Relaxed structures: Pm-3m LaSn3(100) on Cmcm CaTi2O4(001)

2 cells of LaSn3(100) on 3 of CaTi2O4(001), with [01-1] along [310]; the film is strained by +1.4% and −3.7% in the plane and +1.5% along its normal. The learned potential PET-MAD placed the film on the substrate, for up to three pairs of terminations. DFT then relaxed up to 6 Å on each side of the interface, with the rest of the substrate held and the rest of the film rigid, and the same atoms of each slab alone.

The interface (9 Ca, 6 La, 36 O, 18 Sn and 18 Ti atoms), relaxed in r2SCAN+rVV10:
87
Lattice="4.6051 4.8498 0 -4.6051 4.8498 0 0 0 40.96" pbc="T T F"
O -3.068 4.346 6.637
O 0.003 4.346 6.637
O 3.073 4.346 6.637
Ca 0.004 1.045 6.663
Ca -1.531 5.895 6.663
Ca 1.539 5.895 6.663
O -1.533 2.244 7.901
O 1.537 2.244 7.901
O 0.002 7.094 7.901
Ti -3.065 3.652 8.346
Ti 0.005 3.652 8.346
Ti 3.075 3.653 8.346
O -4.602 4.849 9.04
O -1.532 4.849 9.04
O 1.538 4.849 9.04
Ti -3.068 6.056 9.682
Ti 0.002 6.056 9.682
Ti 3.072 6.056 9.682
O 0.001 2.586 10.082
O -1.534 7.436 10.082
O 1.536 7.436 10.082
Ca -1.535 3.679 11.512
Ca 1.535 3.679 11.512
O -3.07 5.444 11.512
O 0 5.444 11.512
O 3.07 5.444 11.512
Ca 0 8.528 11.512
O 0 2.589 12.947
O -1.535 7.438 12.947
O 1.535 7.438 12.947
Ti -3.07 6.05 13.376
Ti 0 6.05 13.376
Ti 3.07 6.05 13.376
O 0 0 14.018
O -1.535 4.85 14.018
O 1.535 4.85 14.018
Ti -3.07 3.65 14.661
Ti 0 3.65 14.661
Ti 3.07 3.65 14.661
O -1.535 2.261 15.09
O 1.535 2.261 15.09
O 0 7.111 15.09
Ca 0.007 1.168 16.531
O -3.054 4.276 16.485
O -0.017 4.276 16.485
O 3.07 4.261 16.475
Ca 1.528 6.018 16.53
Ca -1.535 6.04 16.564
O -1.535 2.309 17.888
O 1.517 2.318 17.955
O 0.018 7.168 17.955
Ti -3.058 3.68 18.406
Ti -0.012 3.68 18.406
Ti 3.07 3.665 18.378
O 0.029 0.091 18.834
O 1.506 4.941 18.833
O -1.535 4.966 18.955
Ti 3.07 6.04 19.506
Ti -3.108 6.146 19.695
Ti 0.038 6.145 19.694
O -0.103 2.607 20.037
O 1.638 7.457 20.037
O -1.535 7.478 20.065
La -1.532 3.225 21.96
La -1.531 7.972 22.346
Sn -3.859 5.547 22.427
Sn 0.796 5.545 22.425
Sn 0.726 3.162 24.601
Sn -1.531 5.554 24.638
Sn 3.075 5.643 24.636
Sn 0.818 8.011 24.601
La -1.53 3.172 27.056
Sn -3.833 5.597 27.056
Sn 0.772 5.597 27.056
La -1.53 8.022 27.056
Sn 0.772 3.172 29.483
Sn -1.53 5.597 29.483
Sn 3.075 5.597 29.483
Sn 0.772 8.022 29.483
La -1.531 3.175 31.758
La -1.531 8.025 31.758
Sn -3.83 5.598 32.331
Sn 0.775 5.598 32.331
Sn 0.778 3.139 34.472
Sn -1.526 5.609 34.46
Sn 3.079 5.609 34.46
Sn 0.778 7.988 34.472

The strained slab of Pm-3m LaSn3(100) alone (6 La and 18 Sn atoms), relaxed in r2SCAN+rVV10:
24
Lattice="4.6051 4.8498 0 -4.6051 4.8498 0 0 0 25.6" pbc="T T F"
Sn -3.831 5.66 6.601
Sn 0.774 5.66 6.601
La -1.529 3.234 6.791
La -1.529 8.084 6.791
Sn 0.775 3.236 9.034
Sn -1.528 5.661 9.008
Sn 3.077 5.661 9.008
Sn 0.775 8.086 9.034
La -1.528 3.236 11.428
Sn -3.83 5.661 11.428
Sn 0.775 5.661 11.428
La -1.528 8.086 11.428
Sn 0.775 3.236 13.855
Sn -1.528 5.661 13.855
Sn 3.078 5.661 13.855
Sn 0.775 8.086 13.855
La -1.529 3.239 16.13
La 3.077 3.239 16.13
Sn -3.827 5.662 16.702
Sn 0.778 5.662 16.702
Sn 0.78 3.203 18.844
Sn -1.523 5.673 18.832
Sn 3.082 5.673 18.832
Sn 0.781 8.053 18.844

The interface (9 Ca, 6 La, 36 O, 18 Sn and 18 Ti atoms), relaxed in r2SCAN+rVV10:
87
Lattice="4.6051 4.8498 0 -4.6051 4.8498 0 0 0 43.2" pbc="T T F"
O -0.002 2.514 7.538
O -1.537 7.363 7.538
O 1.533 7.363 7.538
Ti -3.071 6.229 8.117
Ti -0.001 6.229 8.117
Ti 3.069 6.229 8.117
O -0.001 0.096 8.616
O -1.536 4.946 8.616
O 1.534 4.946 8.616
Ti -3.068 3.697 9.158
Ti 0.002 3.697 9.158
Ti 3.072 3.697 9.158
O -1.535 2.293 9.723
O 1.535 2.293 9.723
O 0 7.143 9.723
Ca 0.001 1.144 11.104
O -3.071 4.255 11.067
O -0.001 4.255 11.067
O 3.069 4.255 11.067
Ca -1.534 5.994 11.104
Ca 1.536 5.994 11.104
O -1.535 2.261 12.494
O 1.535 2.261 12.494
O 0 7.111 12.494
Ti -3.07 3.65 12.923
Ti 0 3.65 12.923
Ti 3.07 3.65 12.923
O 0 0 13.565
O -1.535 4.85 13.565
O 1.535 4.85 13.565
Ti -3.07 6.05 14.208
Ti 0 6.05 14.208
Ti 3.07 6.05 14.208
O 0 2.589 14.637
O -1.535 7.438 14.637
O 1.535 7.438 14.637
Ca -1.535 3.679 16.072
Ca 1.535 3.679 16.072
O -3.07 5.444 16.072
O 0 5.444 16.072
O 3.07 5.444 16.072
Ca 0 8.528 16.072
O 0.009 2.568 17.511
O -1.543 7.418 17.511
O 1.535 7.436 17.498
Ti -3.07 6.037 17.933
Ti 0 6.07 17.917
Ti 3.071 6.07 17.917
O 1.536 4.83 18.448
O -1.489 4.825 18.556
O 4.56 4.824 18.556
Ti -3.069 3.691 19.179
Ti 0.073 3.649 19.264
Ti 2.998 3.649 19.264
O -1.49 2.277 19.646
O -0.043 7.127 19.646
O 1.536 2.213 19.696
Ca -0.026 0.942 20.906
Ca -1.508 5.792 20.906
O -3.069 4.12 21.05
O 0.196 4.333 20.984
O 2.876 4.332 20.985
Ca 1.536 6.36 21.078
La 1.538 3.833 23.097
La -3.067 4.048 23.721
Sn -0.862 1.558 23.789
Sn -0.668 6.408 23.789
Sn -0.697 3.98 25.891
Sn 3.774 3.98 25.891
Sn 1.538 6.344 25.945
Sn -3.066 6.463 25.94
Sn -0.763 1.537 28.366
La -3.066 3.962 28.366
La 1.539 3.962 28.366
Sn -0.763 6.387 28.366
Sn -0.763 3.962 30.794
Sn -3.066 6.387 30.794
Sn 1.539 6.387 30.794
Sn -0.763 8.812 30.794
La -3.067 3.965 33.069
La 1.538 3.965 33.069
Sn -0.76 1.538 33.641
Sn -0.76 6.388 33.641
Sn -0.758 3.929 35.783
Sn -3.062 6.399 35.771
Sn 1.543 6.399 35.771
Sn -0.758 8.778 35.783

The interface (9 Ca, 6 La, 36 O, 18 Sn and 18 Ti atoms), relaxed in r2SCAN+rVV10:
87
Lattice="4.6051 4.8498 0 -4.6051 4.8498 0 0 0 43.2" pbc="T T F"
O -0.002 2.514 7.387
O -1.537 7.363 7.387
O 1.533 7.363 7.387
Ti -3.071 6.229 7.967
Ti -0.001 6.229 7.967
Ti 3.069 6.229 7.967
O -0.001 0.096 8.465
O -1.536 4.946 8.465
O 1.534 4.946 8.465
Ti -3.068 3.697 9.008
Ti 0.002 3.697 9.008
Ti 3.072 3.697 9.008
O -1.535 2.293 9.573
O 1.535 2.293 9.573
O 0 7.143 9.573
O -3.071 4.255 10.917
O -0.001 4.255 10.917
O 3.069 4.255 10.917
Ca 0.001 1.144 10.954
Ca -1.534 5.994 10.954
Ca 1.536 5.994 10.954
O -1.535 2.261 12.344
O 1.535 2.261 12.344
O 0 7.111 12.344
Ti -3.07 3.65 12.772
Ti 0 3.65 12.772
Ti 3.07 3.65 12.772
O 0 0 13.415
O -1.535 4.85 13.415
O 1.535 4.85 13.415
Ti -3.07 6.05 14.057
Ti 0 6.05 14.057
Ti 3.07 6.05 14.057
O 0 2.589 14.486
O -1.535 7.438 14.486
O 1.535 7.438 14.486
Ca -1.535 3.679 15.922
Ca 1.535 3.679 15.922
O -3.07 5.444 15.922
O 0 5.444 15.922
O 3.07 5.444 15.922
Ca 0 8.528 15.922
O 0 2.545 17.327
O -1.532 7.397 17.335
O 1.532 7.397 17.335
Ti -3.07 6.061 17.767
Ti 0 6.065 17.759
Ti 3.069 6.061 17.767
O -1.543 4.792 18.295
O 1.542 4.792 18.296
O 0 9.632 18.255
Ti -0.001 3.647 19.065
Ti -3.088 3.654 19.112
Ti 3.088 3.654 19.11
O -1.548 2.25 19.51
O 1.546 2.25 19.509
O 0 7.081 19.53
O -0.002 4.337 20.692
O -3.123 4.461 20.68
O 3.122 4.46 20.68
Ca -1.528 5.943 21.014
Ca 1.526 5.94 21.014
Ca -0.001 1.289 21.148
Sn -2.03 2.455 23.791
Sn 2.014 2.452 23.793
Sn -0.011 8.991 23.936
Sn -0.009 5.448 23.977
Sn -0.014 2.345 26.203
La -2.301 4.779 26.423
La 2.274 4.779 26.423
Sn -0.014 7.226 26.474
Sn -0.013 4.801 28.79
Sn -2.316 7.226 28.79
Sn 2.289 7.226 28.79
Sn -0.013 9.65 28.79
Sn -0.013 2.376 31.218
La -2.316 4.801 31.218
La 2.289 4.801 31.218
Sn -0.013 7.226 31.218
Sn -0.015 4.815 33.566
Sn -2.317 7.231 33.587
Sn 2.288 7.231 33.587
Sn -0.015 9.665 33.566
Sn -0.025 2.368 35.885
La -2.326 4.797 35.862
La 2.279 4.797 35.862
Sn -0.025 7.217 35.885

The strained slab of Pm-3m LaSn3(100) alone (6 La and 18 Sn atoms), relaxed in r2SCAN+rVV10:
24
Lattice="4.6051 4.8498 0 -4.6051 4.8498 0 0 0 25.6" pbc="T T F"
Sn -2.323 7.219 6.701
Sn 2.282 7.219 6.701
Sn -0.016 4.744 6.75
Sn -0.016 9.594 6.75
Sn -0.02 2.354 8.902
Sn -0.02 7.204 8.902
La -2.322 4.786 9.455
La 2.283 4.786 9.455
Sn -0.02 4.781 11.746
Sn -2.322 7.206 11.746
Sn 2.283 7.206 11.746
Sn -0.02 9.631 11.746
Sn -0.02 2.356 14.174
La -2.322 4.781 14.174
La 2.283 4.781 14.174
Sn -0.02 7.206 14.174
Sn -0.021 4.795 16.523
Sn -2.323 7.212 16.543
Sn 2.282 7.212 16.543
Sn -0.021 9.645 16.523
Sn -0.031 2.348 18.841
La -2.332 4.777 18.818
La 2.273 4.777 18.818
Sn -0.031 7.198 18.841
